Relaxed structures: Cu10Sn3 with Au on 10 of 20 Cu sites and Zn on 2 of 6 Sn sites

The cell and atoms relaxed within their starting symmetry. The learned potential PET-MAD chose the sites of any additives.

The crystal (Au10Cu10Sn4Zn2), relaxed in r2SCAN:
26
Lattice="7.511 0.0033 0.1534 -3.7531 6.6476 -0.0837 0.1611 -0.0099 8.2812" pbc="T T T"
Cu 4.772 0.188 0.457
Cu 4.79 4.321 0.537
Au -0.039 4.399 0.54
Cu 1.401 2.181 0.58
Au 7.326 0.026 0.912
Au 3.817 2.275 1.81
Zn 2.406 4.472 1.926
Zn -0.985 2.31 1.968
Sn -1.437 6.523 1.997
Au 5.34 0.129 3.117
Cu 1.472 2.218 3.235
Cu 4.824 4.307 3.206
Au 0.024 4.373 3.385
Au -3.439 6.624 4.21
Au 3.896 2.245 4.635
Cu -0.942 2.324 4.639
Cu 2.418 4.474 4.575
Cu -0.869 6.443 4.748
Sn 5.337 0.125 6.047
Sn 1.434 2.05 6.026
Sn 4.997 4.447 6.022
Cu 0.168 4.428 6.083
Au -1.046 2.218 7.448
Au 2.574 4.548 7.443
Au -1.273 6.502 7.4
Cu 3.82 2.194 7.465
